Relaxed structures from a DFT study of S substituting for Al at the coincidence interface of Al3Sc(111) with two sheets of graphene

They can include metastable forms and reference structures, such as a clean host or a free molecule. Learned potentials proposed many of the starting structures, and made any amorphous part.

A periodic cell (Al53C64SSc18), relaxed in r2SCAN+rVV10 with the first 44 atoms held:
136
Lattice="8.6554 4.9972 0 -8.6554 4.9972 0 0 0 22.6063" pbc="T T T"
C -0.731 1.244 16.466
C 2.155 1.244 16.472
C -2.894 2.493 16.453
C -0.009 2.493 16.47
C 1.433 2.492 16.475
C 4.319 2.493 16.47
C -5.058 3.741 16.466
C -2.172 3.741 16.467
C -0.73 3.742 16.472
C 2.155 3.742 16.477
C 3.598 3.743 16.466
C 6.482 3.743 16.467
C -7.221 4.992 16.475
C -4.337 4.991 16.477
C -2.893 4.991 16.479
C -0.01 4.992 16.477
C 1.433 4.992 16.479
C 4.319 4.992 16.453
C 5.761 4.992 16.453
C 8.646 4.992 16.477
C -5.058 6.242 16.475
C -2.172 6.242 16.477
C -0.73 6.241 16.475
C 2.155 6.242 16.467
C 3.598 6.241 16.453
C 6.482 6.241 16.453
C -2.894 7.49 16.472
C -0.008 7.489 16.477
C 1.434 7.49 16.472
C 4.319 7.49 16.453
C -0.73 8.739 16.479
C 2.155 8.739 16.47
Al -2.2 2.061 20.087
Al 0.738 2.064 20.078
Al -6.503 4.604 20.078
Al -0.728 4.604 20.079
Al 5.04 4.607 20.087
Al -5.081 7.057 20.078
Al -2.149 7.057 20.079
Al 0.686 7.061 20.079
Al 3.625 7.058 20.087
Sc -3.615 4.575 20.22
Sc 2.155 4.575 20.22
Sc 7.925 4.575 20.22
Al -0.735 1.255 2.309
Sc 2.153 1.253 2.302
Al -2.175 3.747 2.314
Al 0.704 3.747 2.315
Al -5.055 3.752 2.304
Al 3.584 3.753 2.302
Al 6.478 3.752 2.307
Al -3.619 6.244 2.303
Sc -0.733 6.244 2.308
Al 2.151 6.244 2.304
Sc 5.034 6.25 2.301
Al 0.706 8.75 2.305
Al -2.17 2.095 4.665
Al 0.699 2.093 4.667
Al 3.584 2.087 4.672
Al -6.504 4.595 4.672
Sc -3.621 4.588 4.675
Al -0.736 4.577 4.696
Sc 2.147 4.587 4.675
Al 5.031 4.596 4.674
Sc 7.919 4.586 4.66
Al -2.18 7.083 4.661
Al 0.71 7.084 4.657
Al 3.601 7.084 4.671
Sc 5.022 2.918 6.987
Al -7.928 5.394 7.01
Al 6.45 5.394 7.01
Sc 2.157 7.915 6.984
Al -0.738 7.958 7.034
Sc -0.738 2.871 7.111
Al -3.612 2.957 7.075
Al 2.135 2.958 7.077
Al -5.043 5.415 7.101
Al -2.19 5.419 7.057
Al 0.714 5.42 7.057
Al 3.567 5.415 7.103
Sc -0.739 6.387 9.342
Sc 1.985 1.344 9.404
Sc 5.192 6.341 9.404
Al -5.029 3.837 9.526
Al 3.55 3.838 9.525
Al 6.461 3.764 9.464
Al -2.23 4.01 9.51
Al 0.752 4.011 9.512
Al -3.701 6.352 9.547
Al 2.225 6.353 9.546
Al 0.713 8.767 9.458
S -0.743 2.064 9.719
C 0.063 0.088 13.117
C -2.099 1.338 13.112
C 0.784 1.338 13.112
C 2.227 1.338 13.111
C -4.266 2.588 13.122
C -1.379 2.587 13.128
C 0.063 2.588 13.128
C 2.95 2.588 13.124
C 4.392 2.587 13.132
C -6.429 3.836 13.131
C -3.543 3.837 13.13
C -2.1 3.836 13.134
C 0.785 3.836 13.135
C 2.227 3.837 13.133
C 5.113 3.836 13.128
C 6.555 3.836 13.128
C -5.706 5.084 13.121
C -4.264 5.086 13.132
C -1.379 5.086 13.142
C 0.063 5.086 13.145
C 2.948 5.085 13.133
C 4.39 5.084 13.12
C 7.277 5.085 13.116
C -3.543 6.335 13.135
C -2.1 6.335 13.143
C 0.785 6.335 13.146
C 2.227 6.335 13.138
C 5.112 6.335 13.107
C -1.379 7.584 13.139
C 0.063 7.584 13.141
C 2.948 7.584 13.132
C 0.785 8.833 13.13
Al 0.732 0.433 22.515
Al -3.617 2.889 22.521
Al 2.152 2.889 22.52
Al -5.079 5.426 22.517
Al -2.15 5.428 22.517
Al 0.689 5.426 22.517
Al 3.615 5.426 22.517
Al 6.46 5.428 22.516
Al -0.733 7.883 22.519
Sc -0.732 2.917 22.583
Sc 5.038 2.917 22.581
Sc 2.154 7.915 22.581

A periodic cell (Al53C64SSc18), relaxed in r2SCAN+rVV10 with the first 44 atoms held:
136
Lattice="8.6554 4.9972 0 -8.6554 4.9972 0 0 0 22.6063" pbc="T T T"
C -0.731 1.244 16.466
C 2.155 1.244 16.472
C -2.894 2.493 16.453
C -0.009 2.493 16.47
C 1.433 2.492 16.475
C 4.319 2.493 16.47
C -5.058 3.741 16.466
C -2.172 3.741 16.467
C -0.73 3.742 16.472
C 2.155 3.742 16.477
C 3.598 3.743 16.466
C 6.482 3.743 16.467
C -7.221 4.992 16.475
C -4.337 4.991 16.477
C -2.893 4.991 16.479
C -0.01 4.992 16.477
C 1.433 4.992 16.479
C 4.319 4.992 16.453
C 5.761 4.992 16.453
C 8.646 4.992 16.477
C -5.058 6.242 16.475
C -2.172 6.242 16.477
C -0.73 6.241 16.475
C 2.155 6.242 16.467
C 3.598 6.241 16.453
C 6.482 6.241 16.453
C -2.894 7.49 16.472
C -0.008 7.489 16.477
C 1.434 7.49 16.472
C 4.319 7.49 16.453
C -0.73 8.739 16.479
C 2.155 8.739 16.47
Al -2.2 2.061 20.087
Al 0.738 2.064 20.078
Al -6.503 4.604 20.078
Al -0.728 4.604 20.079
Al 5.04 4.607 20.087
Al -5.081 7.057 20.078
Al -2.149 7.057 20.079
Al 0.686 7.061 20.079
Al 3.625 7.058 20.087
Sc -3.615 4.575 20.22
Sc 2.155 4.575 20.22
Sc 7.925 4.575 20.22
Al -0.732 1.245 2.303
Sc 2.151 1.252 2.301
Al 3.598 3.746 2.313
Al 6.476 3.745 2.315
Al -5.06 3.751 2.306
Al -2.177 3.751 2.305
Al 0.718 3.751 2.302
Al -3.618 6.25 2.308
Sc -0.73 6.248 2.302
Al 2.153 6.243 2.303
Sc 5.039 6.242 2.308
Al 0.701 8.749 2.301
Al -2.172 2.084 4.657
Al 0.72 2.085 4.67
Al 3.604 2.092 4.665
Al -6.506 4.594 4.673
Sc -3.618 4.583 4.658
Al -0.731 4.592 4.671
Sc 2.153 4.585 4.674
Al 5.038 4.575 4.695
Sc 7.921 4.585 4.675
Al -2.183 7.088 4.666
Al 0.702 7.081 4.671
Al 3.594 7.081 4.659
Sc -0.723 2.915 6.982
Al -3.619 2.957 7.031
Al -5.085 5.392 7.01
Al -2.153 5.391 7.01
Sc 2.14 7.912 6.984
Al 0.687 0.415 7.102
Al 2.163 2.955 7.075
Al 0.732 5.412 7.101
Al 3.586 5.418 7.054
Al 6.489 5.418 7.056
Sc -3.617 7.866 7.112
Al -0.745 7.953 7.077
Sc 5.035 6.384 9.341
Sc 2.312 1.341 9.404
Sc -0.897 6.338 9.404
Al -0.656 1.352 9.537
Al -5.075 3.76 9.454
Al -2.167 3.765 9.452
Al 0.745 3.834 9.534
Al 3.543 4.009 9.5
Al 6.526 4.01 9.514
Al 2.074 6.349 9.544
Al 0.671 8.833 9.53
S -3.623 7.064 9.728
C 0.02 0.088 13.131
C -2.143 1.338 13.123
C 0.74 1.338 13.122
C 2.184 1.338 13.111
C -4.308 2.589 13.12
C -1.422 2.587 13.131
C 0.02 2.588 13.132
C 2.907 2.588 13.121
C 4.348 2.587 13.133
C -6.472 3.836 13.129
C -3.585 3.837 13.128
C -2.144 3.836 13.134
C 0.742 3.837 13.136
C 2.183 3.838 13.132
C 5.069 3.836 13.129
C 6.511 3.837 13.129
C -5.749 5.084 13.117
C -4.307 5.086 13.127
C -1.422 5.085 13.138
C 0.02 5.086 13.143
C 2.905 5.086 13.133
C 4.347 5.085 13.122
C 7.233 5.086 13.13
C -3.587 6.335 13.133
C -2.145 6.335 13.133
C 0.741 6.335 13.144
C 2.184 6.335 13.137
C 5.069 6.335 13.113
C -1.422 7.584 13.133
C 0.02 7.584 13.142
C 2.905 7.585 13.129
C 0.742 8.833 13.135
Al 0.731 0.429 22.515
Al -3.616 2.885 22.519
Al 2.154 2.888 22.519
Al -5.08 5.427 22.515
Al -2.152 5.429 22.515
Al 0.693 5.425 22.517
Al 3.62 5.427 22.518
Al 6.461 5.425 22.518
Al -0.732 7.885 22.52
Sc -0.729 2.917 22.581
Sc 5.04 2.915 22.583
Sc 2.154 7.914 22.58

A slab (Al53C64SSc18), relaxed in r2SCAN+rVV10 with the first 44 atoms held:
136
Lattice="8.6554 4.9972 0 -8.6554 4.9972 0 0 0 32.02" pbc="T T F"
C -2.894 2.493 9.842
C 4.319 4.992 9.841
C 5.761 4.992 9.842
C 3.598 6.241 9.842
C 6.482 6.241 9.841
C 4.319 7.49 9.841
C -0.731 1.244 9.855
C 2.155 1.244 9.86
C -0.009 2.493 9.859
C 1.433 2.492 9.864
C 4.319 2.493 9.859
C -5.058 3.741 9.855
C -2.172 3.741 9.856
C -0.73 3.742 9.86
C 2.155 3.742 9.866
C 3.598 3.743 9.855
C 6.482 3.743 9.856
C -7.221 4.992 9.864
C -4.337 4.991 9.866
C -2.893 4.991 9.867
C -0.01 4.992 9.865
C 1.433 4.992 9.867
C 8.646 4.992 9.866
C -5.058 6.242 9.864
C -2.172 6.242 9.865
C -0.73 6.241 9.863
C 2.155 6.242 9.856
C -2.894 7.49 9.86
C -0.008 7.489 9.865
C 1.434 7.49 9.86
C -0.73 8.739 9.867
C 2.155 8.739 9.859
Al -2.2 2.061 13.476
Al 0.738 2.064 13.467
Al -6.503 4.604 13.467
Al -0.728 4.604 13.467
Al 5.04 4.607 13.476
Al -5.081 7.057 13.467
Al -2.149 7.057 13.467
Al 0.686 7.061 13.467
Al 3.625 7.058 13.476
Sc -3.615 4.575 13.609
Sc 2.155 4.575 13.609
Sc 7.925 4.575 13.609
C 0.776 1.2 6.48
C -1.388 2.45 6.479
C 0.055 2.45 6.479
C 2.939 2.45 6.48
C -3.552 3.699 6.479
C -2.109 3.699 6.479
C 0.776 3.699 6.48
C 2.219 3.699 6.48
C 5.103 3.699 6.479
C -5.716 4.948 6.48
C -4.273 4.948 6.48
C -1.388 4.948 6.479
C 0.055 4.948 6.48
C 2.939 4.948 6.479
C 4.383 4.949 6.478
C 7.267 4.948 6.479
C -6.437 6.198 6.48
C -3.552 6.197 6.48
C -2.109 6.198 6.48
C 0.776 6.197 6.479
C 2.219 6.198 6.479
C 5.103 6.197 6.478
C 6.546 6.198 6.478
C -4.273 7.447 6.479
C -1.388 7.447 6.48
C 0.055 7.447 6.48
C 2.939 7.447 6.479
C 4.383 7.447 6.478
C -2.109 8.696 6.479
C 0.775 8.696 6.48
C 2.219 8.696 6.479
C 0.055 9.946 6.48
Al 0.732 0.433 15.906
Al -3.618 2.889 15.912
Al 2.152 2.889 15.911
Al -5.079 5.426 15.908
Al -2.151 5.428 15.908
Al 0.689 5.426 15.908
Al 3.615 5.426 15.907
Al 6.459 5.428 15.906
Al -0.733 7.882 15.91
Sc -0.732 2.917 15.976
Sc 5.037 2.917 15.972
Sc 2.153 7.914 15.972
Al -0.735 1.254 18.308
Sc 2.152 1.252 18.3
Al -2.175 3.747 18.314
Al 0.704 3.746 18.315
Al -5.055 3.751 18.303
Al 3.584 3.752 18.302
Al 6.477 3.751 18.306
Al -3.619 6.244 18.303
Sc -0.734 6.243 18.306
Al 2.15 6.244 18.304
Sc 5.033 6.249 18.299
Al 0.706 8.749 18.304
Al -2.17 2.094 20.666
Al 0.698 2.092 20.668
Al 3.584 2.086 20.673
Al -6.504 4.593 20.672
Sc -3.622 4.587 20.677
Al -0.736 4.575 20.698
Sc 2.148 4.586 20.678
Al 5.03 4.594 20.674
Sc 7.919 4.583 20.658
Al -2.181 7.082 20.661
Al 0.71 7.083 20.658
Al 3.6 7.083 20.672
Sc 5.021 2.917 22.995
Al -7.929 5.391 23.006
Al 6.451 5.392 23.006
Sc 2.157 7.914 22.992
Al -0.739 7.958 23.034
Sc -0.738 2.868 23.122
Al -3.612 2.957 23.075
Al 2.135 2.957 23.076
Al -5.042 5.413 23.106
Al -2.191 5.418 23.057
Al 0.714 5.419 23.058
Al 3.564 5.413 23.108
Sc -0.74 6.385 25.331
Sc 1.982 1.342 25.387
Sc 5.193 6.338 25.386
Al 6.452 3.755 25.481
Al -2.228 4.01 25.515
Al 0.749 4.011 25.517
Al 0.72 8.757 25.476
Al -5.032 3.835 25.556
Al 3.552 3.837 25.553
Al -3.703 6.352 25.567
Al 2.225 6.354 25.569
S -0.744 2.06 25.752

A slab (Al53C64SSc18), relaxed in r2SCAN+rVV10 with the first 44 atoms held:
136
Lattice="8.6554 4.9972 0 -8.6554 4.9972 0 0 0 32.02" pbc="T T F"
C -2.894 2.493 9.842
C 4.319 4.992 9.841
C 5.761 4.992 9.842
C 3.598 6.241 9.842
C 6.482 6.241 9.841
C 4.319 7.49 9.841
C -0.731 1.244 9.855
C 2.155 1.244 9.86
C -0.009 2.493 9.859
C 1.433 2.492 9.864
C 4.319 2.493 9.859
C -5.058 3.741 9.855
C -2.172 3.741 9.856
C -0.73 3.742 9.86
C 2.155 3.742 9.866
C 3.598 3.743 9.855
C 6.482 3.743 9.856
C -7.221 4.992 9.864
C -4.337 4.991 9.866
C -2.893 4.991 9.867
C -0.01 4.992 9.865
C 1.433 4.992 9.867
C 8.646 4.992 9.866
C -5.058 6.242 9.864
C -2.172 6.242 9.865
C -0.73 6.241 9.863
C 2.155 6.242 9.856
C -2.894 7.49 9.86
C -0.008 7.489 9.865
C 1.434 7.49 9.86
C -0.73 8.739 9.867
C 2.155 8.739 9.859
Al -2.2 2.061 13.476
Al 0.738 2.064 13.467
Al -6.503 4.604 13.467
Al -0.728 4.604 13.467
Al 5.04 4.607 13.476
Al -5.081 7.057 13.467
Al -2.149 7.057 13.467
Al 0.686 7.061 13.467
Al 3.625 7.058 13.476
Sc -3.615 4.575 13.609
Sc 2.155 4.575 13.609
Sc 7.925 4.575 13.609
C -0.792 1.263 6.485
C 0.652 1.264 6.485
C -2.955 2.513 6.484
C -1.512 2.513 6.484
C 1.372 2.513 6.486
C 2.816 2.513 6.485
C -5.119 3.762 6.485
C -3.676 3.762 6.485
C -0.792 3.762 6.486
C 0.652 3.762 6.486
C 3.536 3.762 6.485
C 4.979 3.762 6.484
C -7.283 5.011 6.486
C -5.84 5.012 6.485
C -2.956 5.011 6.486
C -1.512 5.011 6.486
C 1.372 5.011 6.486
C 2.815 5.011 6.485
C 5.7 5.011 6.484
C 7.143 5.011 6.485
C -5.119 6.26 6.486
C -3.676 6.261 6.486
C -0.792 6.26 6.486
C 0.652 6.261 6.486
C 3.536 6.261 6.484
C 4.979 6.261 6.483
C -2.956 7.51 6.486
C -1.512 7.51 6.486
C 1.372 7.51 6.486
C 2.816 7.51 6.485
C -0.792 8.759 6.486
C 0.652 8.759 6.486
Al 0.731 0.431 15.908
Al -3.616 2.885 15.91
Al 2.151 2.887 15.911
Al -5.084 5.427 15.908
Al -2.149 5.428 15.905
Al 0.69 5.426 15.908
Al 3.615 5.427 15.908
Al 6.46 5.426 15.909
Al -0.733 7.886 15.908
Sc -0.731 2.915 15.975
Sc 5.038 2.914 15.971
Sc 2.153 7.912 15.972
Al -0.739 1.259 18.314
Sc 2.143 1.256 18.304
Al -5.065 3.752 18.306
Al -2.177 3.751 18.308
Al 0.701 3.752 18.315
Al 3.585 3.755 18.305
Al 6.482 3.759 18.301
Al 2.146 6.245 18.301
Sc 5.034 6.249 18.301
Al -3.62 6.251 18.304
Sc -0.734 6.251 18.299
Al 0.7 8.753 18.304
Al -2.172 2.097 20.668
Al 0.697 2.096 20.699
Al 3.587 2.094 20.66
Al -6.512 4.589 20.659
Sc -3.626 4.591 20.657
Al -0.737 4.579 20.668
Sc 2.149 4.591 20.678
Al 5.034 4.596 20.674
Sc 7.917 4.588 20.678
Al -2.169 7.084 20.674
Al 0.699 7.082 20.671
Al 3.598 7.082 20.673
Al 0.698 0.425 23.05
Al -3.66 2.926 23.005
Sc 5.03 2.937 22.996
Al -5.041 5.41 23.028
Al -2.196 5.458 23.006
Sc 2.137 7.922 22.992
Al 2.146 2.935 23.05
Sc -0.787 2.955 23.121
Al 0.725 5.403 23.074
Al 3.57 5.407 23.11
Al 6.506 5.42 23.074
Al -0.733 7.952 23.111
Sc -6.401 6.201 25.327
Sc -0.753 6.082 25.382
Sc 5.181 6.365 25.382
Al -0.549 1.095 25.504
Al -5.08 3.747 25.479
Al 0.945 3.684 25.506
Al -3.619 6.286 25.485
Al 3.708 3.785 25.57
Al 2.2 6.198 25.56
Al 0.743 8.646 25.569
Al -2.097 8.747 25.558
S -1.485 3.36 25.76

A slab (Al54C64Sc18), relaxed in r2SCAN+rVV10 with the first 44 atoms held:
136
Lattice="8.6554 4.9972 0 -8.6554 4.9972 0 0 0 32.02" pbc="T T F"
C -2.894 2.493 9.842
C 4.319 4.992 9.841
C 5.761 4.992 9.842
C 3.598 6.241 9.842
C 6.482 6.241 9.841
C 4.319 7.49 9.841
C -0.731 1.244 9.855
C 2.155 1.244 9.86
C -0.009 2.493 9.859
C 1.433 2.492 9.864
C 4.319 2.493 9.859
C -5.058 3.741 9.855
C -2.172 3.741 9.856
C -0.73 3.742 9.86
C 2.155 3.742 9.866
C 3.598 3.743 9.855
C 6.482 3.743 9.856
C -7.221 4.992 9.864
C -4.337 4.991 9.866
C -2.893 4.991 9.867
C -0.01 4.992 9.865
C 1.433 4.992 9.867
C 8.646 4.992 9.866
C -5.058 6.242 9.864
C -2.172 6.242 9.865
C -0.73 6.241 9.863
C 2.155 6.242 9.856
C -2.894 7.49 9.86
C -0.008 7.489 9.865
C 1.434 7.49 9.86
C -0.73 8.739 9.867
C 2.155 8.739 9.859
Al -2.2 2.061 13.476
Al 0.738 2.064 13.467
Al -6.503 4.604 13.467
Al -0.728 4.604 13.467
Al 5.04 4.607 13.476
Al -5.081 7.057 13.467
Al -2.149 7.057 13.467
Al 0.686 7.061 13.467
Al 3.625 7.058 13.476
Sc -3.615 4.575 13.609
Sc 2.155 4.575 13.609
Sc 7.925 4.575 13.609
C -0.795 1.093 6.484
C 0.648 1.093 6.484
C -2.959 2.342 6.483
C -1.516 2.343 6.483
C 1.369 2.342 6.484
C 2.812 2.343 6.484
C -5.123 3.592 6.484
C -3.679 3.592 6.483
C -0.795 3.591 6.484
C 0.648 3.592 6.484
C 3.533 3.591 6.484
C 4.976 3.592 6.484
C -7.287 4.841 6.484
C -5.843 4.841 6.484
C -2.959 4.841 6.484
C -1.516 4.841 6.485
C 1.369 4.841 6.485
C 2.812 4.841 6.484
C 5.696 4.841 6.483
C 7.14 4.841 6.484
C -5.123 6.09 6.484
C -3.679 6.09 6.484
C -0.795 6.09 6.485
C 0.648 6.09 6.485
C 3.533 6.09 6.483
C 4.976 6.09 6.482
C -2.959 7.339 6.484
C -1.516 7.34 6.485
C 1.369 7.339 6.484
C 2.812 7.34 6.483
C -0.795 8.589 6.485
C 0.648 8.589 6.484
Al 0.732 0.431 15.909
Al -3.618 2.888 15.911
Al 2.152 2.887 15.91
Al -5.082 5.427 15.909
Al -2.153 5.428 15.909
Al 0.689 5.427 15.909
Al 3.617 5.428 15.91
Al 6.46 5.427 15.91
Al -0.733 7.884 15.91
Sc -0.732 2.916 15.972
Sc 5.037 2.916 15.972
Sc 2.152 7.913 15.972
Al -0.735 1.254 18.308
Sc 2.151 1.254 18.301
Al -5.062 3.753 18.309
Al -2.18 3.754 18.308
Al 0.709 3.753 18.309
Al 3.59 3.754 18.308
Al 6.478 3.753 18.309
Al -3.62 6.251 18.307
Sc -0.735 6.251 18.301
Al 2.15 6.251 18.307
Sc 5.036 6.251 18.302
Al 0.705 8.751 18.307
Al -2.179 2.09 20.669
Al 0.709 2.09 20.67
Al 3.591 2.091 20.669
Al -6.507 4.589 20.67
Sc -3.622 4.59 20.677
Al -0.737 4.589 20.67
Sc 2.148 4.59 20.677
Al 5.034 4.589 20.67
Sc 7.919 4.59 20.677
Al -2.177 7.087 20.67
Al 0.706 7.088 20.669
Al 3.594 7.087 20.67
Sc -0.738 2.928 23.008
Sc 5.032 2.927 23.008
Sc 2.147 7.925 23.008
Al 0.681 0.415 23.068
Al -3.624 2.957 23.067
Al 2.147 2.957 23.067
Al -5.045 5.413 23.068
Al -2.204 5.412 23.068
Al 0.726 5.413 23.068
Al 3.566 5.412 23.068
Al 6.496 5.413 23.068
Al -0.738 7.954 23.067
Sc 2.144 1.268 25.352
Sc -0.741 6.266 25.352
Sc 5.029 6.266 25.352
Al -0.74 1.243 25.52
Al -5.045 3.779 25.52
Al -2.206 3.779 25.52
Al 0.725 3.779 25.52
Al 3.564 3.779 25.52
Al 6.495 3.779 25.52
Al -3.626 6.24 25.521
Al 2.145 6.24 25.52
Al 0.679 8.776 25.52

A slab (Al53C64SSc18), relaxed in r2SCAN+rVV10 with the first 44 atoms held:
136
Lattice="8.6554 4.9972 0 -8.6554 4.9972 0 0 0 32.02" pbc="T T F"
C -2.894 2.493 9.842
C 4.319 4.992 9.841
C 5.761 4.992 9.842
C 3.598 6.241 9.842
C 6.482 6.241 9.841
C 4.319 7.49 9.841
C -0.731 1.244 9.855
C 2.155 1.244 9.86
C -0.009 2.493 9.859
C 1.433 2.492 9.864
C 4.319 2.493 9.859
C -5.058 3.741 9.855
C -2.172 3.741 9.856
C -0.73 3.742 9.86
C 2.155 3.742 9.866
C 3.598 3.743 9.855
C 6.482 3.743 9.856
C -7.221 4.992 9.864
C -4.337 4.991 9.866
C -2.893 4.991 9.867
C -0.01 4.992 9.865
C 1.433 4.992 9.867
C 8.646 4.992 9.866
C -5.058 6.242 9.864
C -2.172 6.242 9.865
C -0.73 6.241 9.863
C 2.155 6.242 9.856
C -2.894 7.49 9.86
C -0.008 7.489 9.865
C 1.434 7.49 9.86
C -0.73 8.739 9.867
C 2.155 8.739 9.859
Al -2.2 2.061 13.476
Al 0.738 2.064 13.467
Al -6.503 4.604 13.467
Al -0.728 4.604 13.467
Al 5.04 4.607 13.476
Al -5.081 7.057 13.467
Al -2.149 7.057 13.467
Al 0.686 7.061 13.467
Al 3.625 7.058 13.476
Sc -3.615 4.575 13.609
Sc 2.155 4.575 13.609
Sc 7.925 4.575 13.609
C 0.754 1.194 6.484
C -1.41 2.444 6.482
C 0.033 2.444 6.484
C 2.918 2.444 6.484
C -3.574 3.693 6.483
C -2.131 3.693 6.483
C 0.754 3.693 6.484
C 2.197 3.693 6.484
C 5.081 3.693 6.483
C -5.738 4.942 6.484
C -4.294 4.943 6.484
C -1.41 4.942 6.484
C 0.033 4.943 6.484
C 2.918 4.942 6.483
C 4.361 4.943 6.482
C 7.245 4.942 6.483
C -6.458 6.192 6.484
C -3.574 6.191 6.484
C -2.131 6.192 6.484
C 0.754 6.191 6.484
C 2.197 6.192 6.483
C 5.081 6.191 6.481
C 6.525 6.192 6.482
C -4.294 7.441 6.484
C -1.41 7.441 6.484
C 0.033 7.441 6.484
C 2.918 7.441 6.482
C 4.361 7.441 6.482
C -2.131 8.69 6.483
C 0.754 8.69 6.484
C 2.197 8.69 6.484
C 0.033 9.94 6.484
Al 0.73 0.431 15.908
Al -3.616 2.886 15.91
Al 2.151 2.887 15.91
Al -5.084 5.427 15.908
Al -2.149 5.428 15.905
Al 0.69 5.426 15.908
Al 3.615 5.427 15.908
Al 6.46 5.426 15.909
Al -0.733 7.886 15.908
Sc -0.731 2.915 15.975
Sc 5.038 2.914 15.971
Sc 2.153 7.912 15.972
Al -0.739 1.26 18.314
Sc 2.143 1.256 18.303
Al -5.065 3.753 18.306
Al -2.177 3.751 18.308
Al 0.7 3.753 18.315
Al 3.585 3.756 18.305
Al 6.481 3.759 18.301
Al 2.146 6.245 18.301
Sc 5.034 6.249 18.301
Al -3.621 6.252 18.304
Sc -0.734 6.251 18.299
Al 0.7 8.754 18.304
Al -2.173 2.097 20.668
Al 0.696 2.097 20.699
Al 3.586 2.094 20.66
Al -6.513 4.589 20.659
Sc -3.627 4.592 20.657
Al -0.738 4.58 20.668
Sc 2.148 4.591 20.678
Al 5.033 4.596 20.674
Sc 7.916 4.589 20.678
Al -2.17 7.085 20.674
Al 0.698 7.082 20.671
Al 3.597 7.082 20.672
Al 0.696 0.426 23.05
Al -3.661 2.926 23.004
Sc 5.029 2.937 22.996
Al -5.042 5.41 23.028
Al -2.197 5.459 23.005
Sc 2.136 7.923 22.992
Al 2.145 2.937 23.05
Sc -0.788 2.956 23.12
Al 0.724 5.404 23.074
Al 3.569 5.408 23.11
Al 6.505 5.421 23.074
Al -0.733 7.953 23.111
Sc -6.404 6.203 25.327
Sc -0.755 6.083 25.382
Sc 5.179 6.366 25.382
Al -0.552 1.096 25.504
Al -5.083 3.748 25.481
Al 0.942 3.685 25.507
Al -3.622 6.288 25.487
Al 3.705 3.787 25.57
Al 2.199 6.199 25.559
Al 0.74 8.647 25.569
Al -2.099 8.748 25.558
S -1.489 3.365 25.756
